Relaxed structures from a DFT study of HCl adsorbed on hydroxylated anatase TiO2(001), with 4.7 terminal OH per nm²

They can include metastable forms and reference structures, such as a clean host or a free molecule. Learned potentials proposed many of the starting structures, and made any amorphous part.

A slab (ClH13O78Ti36), relaxed in r2SCAN+rVV10 with the first 63 atoms held:
128
Lattice="11.3252 0 0 0 11.3252 0 0 0 29" pbc="T T F"
H 8.209 0.358 5
H 1.219 0.565 5.51
H 5.074 3.08 5.616
O 7.602 0.597 5.709
H 11.316 2.146 5.725
O 0.296 0.587 5.818
O 3.492 0.589 5.821
H 3.692 1.567 5.768
H 7.426 2.144 5.76
O 11.254 3.138 5.788
O 4.137 3.077 5.883
O 7.269 3.125 5.881
O 0.017 5.879 6.621
O 3.733 5.895 6.627
O 7.56 5.909 6.598
O 11.28 9.149 6.622
O 3.805 9.166 6.598
O 7.571 9.197 6.658
Ti 11.31 4.165 7.205
Ti 3.755 10.856 7.22
Ti 7.536 10.867 7.233
Ti 3.772 4.221 7.28
Ti 7.527 4.213 7.252
Ti 11.322 10.812 7.269
Ti -0.001 7.499 7.414
Ti 3.772 7.538 7.405
Ti 7.549 7.511 7.417
O 9.453 11.131 7.65
O 5.666 11.151 7.643
O 1.909 3.917 7.657
O 9.411 4.004 7.693
O 5.644 4.198 7.778
O 5.663 7.532 7.775
O 9.434 7.519 7.785
O 1.884 7.566 7.78
O 1.871 10.9 7.752
O 3.765 3.738 9.233
O 7.541 3.722 9.218
O 11.323 3.737 9.187
O 7.551 11.246 9.197
O 11.315 11.25 9.237
O 3.781 11.277 9.204
O 3.774 7.502 9.328
O 7.546 7.479 9.333
O 11.324 7.494 9.337
Ti 1.874 3.714 9.639
Ti 9.431 3.734 9.633
Ti 5.655 11.305 9.639
Ti 9.438 11.298 9.65
Ti 5.659 3.75 9.663
Ti 1.887 7.501 9.727
Ti 5.658 7.518 9.728
Ti 9.437 7.51 9.728
Ti 1.89 11.271 9.658
O 1.877 1.839 10.058
O 5.665 1.846 10.059
O 9.434 1.844 10.06
O 1.883 5.615 10.093
O 5.657 5.631 10.125
O 9.435 5.617 10.103
O 1.894 9.389 10.119
O 5.66 9.404 10.093
O 9.427 9.398 10.096
O 5.65 11.295 11.628
O 9.426 11.287 11.624
O 1.882 3.72 11.67
O 5.657 3.723 11.691
O 9.427 3.72 11.682
O 1.875 7.514 11.664
O 5.655 7.516 11.695
O 9.437 7.505 11.691
O 1.889 11.293 11.656
Ti 1.878 9.415 12.039
Ti 5.656 9.415 12.03
Ti 9.429 9.408 12.03
Ti 5.662 1.847 12.103
Ti 9.423 1.848 12.086
Ti 1.882 1.864 12.098
Ti 1.878 5.618 12.091
Ti 5.662 5.598 12.124
Ti 9.437 5.591 12.128
O 3.767 9.391 12.431
O 7.542 9.386 12.422
O 11.317 9.391 12.431
O 7.543 1.811 12.513
O 11.322 1.8 12.52
O -0.001 5.584 12.541
O 3.771 5.607 12.527
O 3.763 1.811 12.551
O 7.542 5.612 12.574
O 9.426 1.595 14.029
O 1.893 6.098 13.969
O 1.881 9.428 13.993
O 5.655 9.465 13.975
O 9.426 9.463 13.979
O 5.672 1.647 14.062
O 1.865 1.761 14.101
O 5.624 5.821 14.1
O 9.458 5.85 14.075
Ti 3.769 9.43 14.344
Ti 7.541 9.393 14.344
Ti 11.315 9.42 14.35
Ti 0.001 1.436 14.491
Ti 7.556 1.389 14.507
Ti 3.772 1.451 14.522
Ti 7.551 6.046 14.547
Ti 0.016 6.105 14.508
Ti 3.762 6.112 14.474
O 3.808 7.792 15.121
O 7.535 7.77 15.12
O 11.287 7.804 15.146
O 0.007 11.095 15.108
O 3.753 11.1 15.109
O 7.526 11.059 15.13
O 11.065 2.551 15.944
O 0.329 5.039 15.891
O 3.372 4.967 15.863
O 7.682 2.434 16.01
O 3.86 2.465 16.024
H 3.731 3.461 16.034
H 7.621 4.016 16.038
H 0.121 4.062 15.977
O 7.572 5.008 15.952
H 2.432 5.003 16.126
H 10.185 2.511 16.346
H 7.123 2.153 16.776
H 4.731 2.037 17.162
Cl 5.615 1.624 18.126

A slab (ClH13O78Ti36), relaxed in r2SCAN+rVV10 with the first 63 atoms held:
128
Lattice="11.3252 0 0 0 11.3252 0 0 0 29" pbc="T T F"
H 8.209 0.358 5
H 1.219 0.565 5.51
H 5.074 3.08 5.616
O 7.602 0.597 5.709
H 11.316 2.146 5.725
O 0.296 0.587 5.818
O 3.492 0.589 5.821
H 3.692 1.567 5.768
H 7.426 2.144 5.76
O 11.254 3.138 5.788
O 4.137 3.077 5.883
O 7.269 3.125 5.881
O 0.017 5.879 6.621
O 3.733 5.895 6.627
O 7.56 5.909 6.598
O 11.28 9.149 6.622
O 3.805 9.166 6.598
O 7.571 9.197 6.658
Ti 11.31 4.165 7.205
Ti 3.755 10.856 7.22
Ti 7.536 10.867 7.233
Ti 3.772 4.221 7.28
Ti 7.527 4.213 7.252
Ti 11.322 10.812 7.269
Ti -0.001 7.499 7.414
Ti 3.772 7.538 7.405
Ti 7.549 7.511 7.417
O 9.453 11.131 7.65
O 5.666 11.151 7.643
O 1.909 3.917 7.657
O 9.411 4.004 7.693
O 5.644 4.198 7.778
O 5.663 7.532 7.775
O 9.434 7.519 7.785
O 1.884 7.566 7.78
O 1.871 10.9 7.752
O 3.765 3.738 9.233
O 7.541 3.722 9.218
O 11.323 3.737 9.187
O 7.551 11.246 9.197
O 11.315 11.25 9.237
O 3.781 11.277 9.204
O 3.774 7.502 9.328
O 7.546 7.479 9.333
O 11.324 7.494 9.337
Ti 1.874 3.714 9.639
Ti 9.431 3.734 9.633
Ti 5.655 11.305 9.639
Ti 9.438 11.298 9.65
Ti 5.659 3.75 9.663
Ti 1.887 7.501 9.727
Ti 5.658 7.518 9.728
Ti 9.437 7.51 9.728
Ti 1.89 11.271 9.658
O 1.877 1.839 10.058
O 5.665 1.846 10.059
O 9.434 1.844 10.06
O 1.883 5.615 10.093
O 5.657 5.631 10.125
O 9.435 5.617 10.103
O 1.894 9.389 10.119
O 5.66 9.404 10.093
O 9.427 9.398 10.096
O 1.887 11.281 11.636
O 5.659 11.299 11.627
O 9.436 11.296 11.638
O 1.872 3.715 11.674
O 5.674 3.725 11.693
O 9.428 3.725 11.677
O 1.892 7.5 11.692
O 5.647 7.525 11.689
O 9.437 7.513 11.683
Ti 1.886 9.398 12.04
Ti 5.652 9.419 12.027
Ti 9.44 9.416 12.027
Ti 1.887 1.833 12.091
Ti 5.656 1.851 12.103
Ti 9.441 1.869 12.09
Ti 1.879 5.585 12.117
Ti 5.651 5.606 12.121
Ti 9.441 5.605 12.116
O 3.772 9.423 12.435
O 7.546 9.405 12.418
O 11.323 9.392 12.428
O 3.776 1.836 12.528
O 7.561 1.804 12.537
O 11.311 1.81 12.519
O 3.769 5.604 12.544
O 7.542 5.629 12.545
O 11.321 5.606 12.552
O 1.873 1.528 14.011
O 9.422 5.894 14.046
O 1.885 9.436 13.994
O 9.429 9.434 13.975
O 5.663 9.451 13.978
O 5.669 1.633 14.058
O 9.446 1.748 14.104
O 1.892 5.847 14.068
O 5.655 5.888 14.068
Ti 7.546 9.423 14.327
Ti 11.322 9.401 14.349
Ti 3.772 9.431 14.355
Ti 3.765 1.415 14.514
Ti 7.556 1.435 14.5
Ti 11.321 1.409 14.497
Ti 3.759 6.088 14.518
Ti 7.551 6.1 14.498
Ti 11.315 6.069 14.542
O 3.786 7.768 15.114
O 7.534 7.786 15.107
O 11.32 7.784 15.137
O 7.557 11.096 15.101
O 11.292 11.068 15.118
O 3.787 11.053 15.161
O 3.646 2.477 15.915
O 0.267 2.493 15.961
O 7.484 2.523 15.998
H 3.691 3.479 15.991
H 7.607 4.075 16.021
H 11.307 4.054 16.043
O 3.789 5.019 15.993
O 11.263 5.045 15.956
O 7.554 5.078 15.996
H 1.15 2.432 16.357
H 6.85 2.298 16.69
H 4.344 5.282 16.765
H 6.724 5.445 17.144
Cl 5.84 5.714 18.173

A slab (ClH13O78Ti36), relaxed in r2SCAN+rVV10 with the first 63 atoms held:
128
Lattice="11.3252 0 0 0 11.3252 0 0 0 29" pbc="T T F"
H 8.209 0.358 5
H 1.219 0.565 5.51
H 5.074 3.08 5.616
O 7.602 0.597 5.709
H 11.316 2.146 5.725
O 0.296 0.587 5.818
O 3.492 0.589 5.821
H 3.692 1.567 5.768
H 7.426 2.144 5.76
O 11.254 3.138 5.788
O 4.137 3.077 5.883
O 7.269 3.125 5.881
O 0.017 5.879 6.621
O 3.733 5.895 6.627
O 7.56 5.909 6.598
O 11.28 9.149 6.622
O 3.805 9.166 6.598
O 7.571 9.197 6.658
Ti 11.31 4.165 7.205
Ti 3.755 10.856 7.22
Ti 7.536 10.867 7.233
Ti 3.772 4.221 7.28
Ti 7.527 4.213 7.252
Ti 11.322 10.812 7.269
Ti -0.001 7.499 7.414
Ti 3.772 7.538 7.405
Ti 7.549 7.511 7.417
O 9.453 11.131 7.65
O 5.666 11.151 7.643
O 1.909 3.917 7.657
O 9.411 4.004 7.693
O 5.644 4.198 7.778
O 5.663 7.532 7.775
O 9.434 7.519 7.785
O 1.884 7.566 7.78
O 1.871 10.9 7.752
O 3.765 3.738 9.233
O 7.541 3.722 9.218
O 11.323 3.737 9.187
O 7.551 11.246 9.197
O 11.315 11.25 9.237
O 3.781 11.277 9.204
O 3.774 7.502 9.328
O 7.546 7.479 9.333
O 11.324 7.494 9.337
Ti 1.874 3.714 9.639
Ti 9.431 3.734 9.633
Ti 5.655 11.305 9.639
Ti 9.438 11.298 9.65
Ti 5.659 3.75 9.663
Ti 1.887 7.501 9.727
Ti 5.658 7.518 9.728
Ti 9.437 7.51 9.728
Ti 1.89 11.271 9.658
O 1.877 1.839 10.058
O 5.665 1.846 10.059
O 9.434 1.844 10.06
O 1.883 5.615 10.093
O 5.657 5.631 10.125
O 9.435 5.617 10.103
O 1.894 9.389 10.119
O 5.66 9.404 10.093
O 9.427 9.398 10.096
O 5.64 11.284 11.599
O 9.436 11.296 11.637
O 1.867 3.723 11.672
O 5.67 3.721 11.694
O 9.431 3.725 11.681
O 1.892 7.513 11.668
O 5.661 7.515 11.701
O 9.431 7.508 11.687
O 1.882 11.296 11.657
Ti 1.884 9.414 12.041
Ti 5.654 9.407 12.032
Ti 9.431 9.415 12.03
Ti 5.642 1.823 12.075
Ti 1.874 1.862 12.108
Ti 9.426 1.864 12.099
Ti 1.888 5.614 12.095
Ti 5.672 5.585 12.126
Ti 9.445 5.601 12.126
O 3.77 9.416 12.439
O 7.542 9.417 12.425
O 11.321 9.391 12.427
O 7.542 1.815 12.506
O 3.753 1.853 12.53
O 0.005 5.603 12.537
O 3.788 5.61 12.532
O 11.307 1.814 12.554
O 7.549 5.622 12.58
O 5.652 1.368 13.95
O 1.907 6.059 13.98
O 1.879 9.416 13.993
O 9.431 9.417 13.973
O 5.66 9.46 13.983
O 1.874 1.708 14.097
O 9.398 1.696 14.094
O 5.647 5.768 14.126
O 9.462 5.867 14.072
Ti 7.544 9.396 14.346
Ti 11.317 9.415 14.347
Ti 3.77 9.426 14.361
Ti 3.78 1.407 14.505
Ti 7.523 1.37 14.462
Ti 11.315 1.444 14.527
Ti 0.026 6.111 14.508
Ti 3.778 6.095 14.486
Ti 7.569 6.045 14.551
O 3.817 7.772 15.122
O 7.538 7.75 15.119
O 7.589 11.04 15.14
O 11.29 11.095 15.104
O 11.303 7.805 15.154
O 3.721 11.054 15.164
O 7.091 2.521 15.831
O 4.119 2.504 15.864
H 7.423 4.014 15.939
O 3.411 4.965 15.895
O 0.298 5.053 15.895
O 11.261 2.531 16.001
H 3.864 3.469 15.952
H 0.179 4.06 15.972
O 7.656 4.993 15.995
H 6.145 2.493 16.082
H 2.482 4.989 16.188
H 10.59 2.52 16.706
H 8.737 4.52 17.321
Cl 9.379 3.83 18.239

A slab (ClH13O78Ti36), relaxed in r2SCAN+rVV10 with the first 63 atoms held:
128
Lattice="11.3252 0 0 0 11.3252 0 0 0 29" pbc="T T F"
H 8.209 0.358 5
H 1.219 0.565 5.51
H 5.074 3.08 5.616
O 7.602 0.597 5.709
H 11.316 2.146 5.725
O 0.296 0.587 5.818
O 3.492 0.589 5.821
H 3.692 1.567 5.768
H 7.426 2.144 5.76
O 11.254 3.138 5.788
O 4.137 3.077 5.883
O 7.269 3.125 5.881
O 0.017 5.879 6.621
O 3.733 5.895 6.627
O 7.56 5.909 6.598
O 11.28 9.149 6.622
O 3.805 9.166 6.598
O 7.571 9.197 6.658
Ti 11.31 4.165 7.205
Ti 3.755 10.856 7.22
Ti 7.536 10.867 7.233
Ti 3.772 4.221 7.28
Ti 7.527 4.213 7.252
Ti 11.322 10.812 7.269
Ti -0.001 7.499 7.414
Ti 3.772 7.538 7.405
Ti 7.549 7.511 7.417
O 9.453 11.131 7.65
O 5.666 11.151 7.643
O 1.909 3.917 7.657
O 9.411 4.004 7.693
O 5.644 4.198 7.778
O 5.663 7.532 7.775
O 9.434 7.519 7.785
O 1.884 7.566 7.78
O 1.871 10.9 7.752
O 3.765 3.738 9.233
O 7.541 3.722 9.218
O 11.323 3.737 9.187
O 7.551 11.246 9.197
O 11.315 11.25 9.237
O 3.781 11.277 9.204
O 3.774 7.502 9.328
O 7.546 7.479 9.333
O 11.324 7.494 9.337
Ti 1.874 3.714 9.639
Ti 9.431 3.734 9.633
Ti 5.655 11.305 9.639
Ti 9.438 11.298 9.65
Ti 5.659 3.75 9.663
Ti 1.887 7.501 9.727
Ti 5.658 7.518 9.728
Ti 9.437 7.51 9.728
Ti 1.89 11.271 9.658
O 1.877 1.839 10.058
O 5.665 1.846 10.059
O 9.434 1.844 10.06
O 1.883 5.615 10.093
O 5.657 5.631 10.125
O 9.435 5.617 10.103
O 1.894 9.389 10.119
O 5.66 9.404 10.093
O 9.427 9.398 10.096
O 1.886 11.289 11.646
O 5.658 11.291 11.616
O 9.431 11.296 11.638
O 1.865 3.717 11.673
O 5.668 3.723 11.694
O 9.438 3.725 11.677
O 1.897 7.504 11.689
O 5.651 7.521 11.691
O 9.43 7.513 11.683
Ti 1.891 9.405 12.037
Ti 5.658 9.413 12.03
Ti 9.427 9.416 12.027
Ti 1.887 1.845 12.102
Ti 5.656 1.84 12.091
Ti 9.428 1.869 12.09
Ti 1.891 5.593 12.113
Ti 5.663 5.598 12.124
Ti 9.426 5.605 12.115
O 3.773 9.424 12.435
O 7.545 9.4 12.425
O 11.322 9.397 12.421
O 3.767 1.837 12.528
O 7.557 1.811 12.52
O 11.307 1.803 12.536
O 0 5.622 12.54
O 3.772 5.604 12.544
O 7.546 5.614 12.556
O 5.669 1.525 14.011
O 9.447 5.892 14.046
O 1.881 9.438 13.988
O 5.659 9.446 13.984
O 9.438 9.433 13.975
O 1.874 1.633 14.056
O 9.424 1.747 14.104
O 1.886 5.869 14.06
O 5.649 5.864 14.075
Ti 7.545 9.405 14.347
Ti 11.321 9.418 14.328
Ti 3.773 9.43 14.355
Ti 3.777 1.413 14.513
Ti 7.548 1.41 14.497
Ti 11.312 1.433 14.499
Ti 3.781 6.087 14.518
Ti 7.554 6.074 14.544
Ti 11.317 6.092 14.495
O 0.008 7.777 15.105
O 3.756 7.767 15.115
O 7.548 7.79 15.139
O 7.577 11.07 15.12
O 11.312 11.092 15.099
O 3.754 11.051 15.161
O 3.89 2.475 15.915
O 0.066 2.518 15.998
O 7.28 2.496 15.961
H 3.848 3.477 15.991
H 7.563 4.058 16.043
H 11.263 4.07 16.022
O 3.752 5.017 15.992
O 7.603 5.049 15.957
O 11.313 5.073 15.997
H 6.402 2.43 16.366
H 0.716 2.3 16.678
H 3.197 5.281 16.765
H 0.815 5.443 17.137
Cl 1.701 5.718 18.166
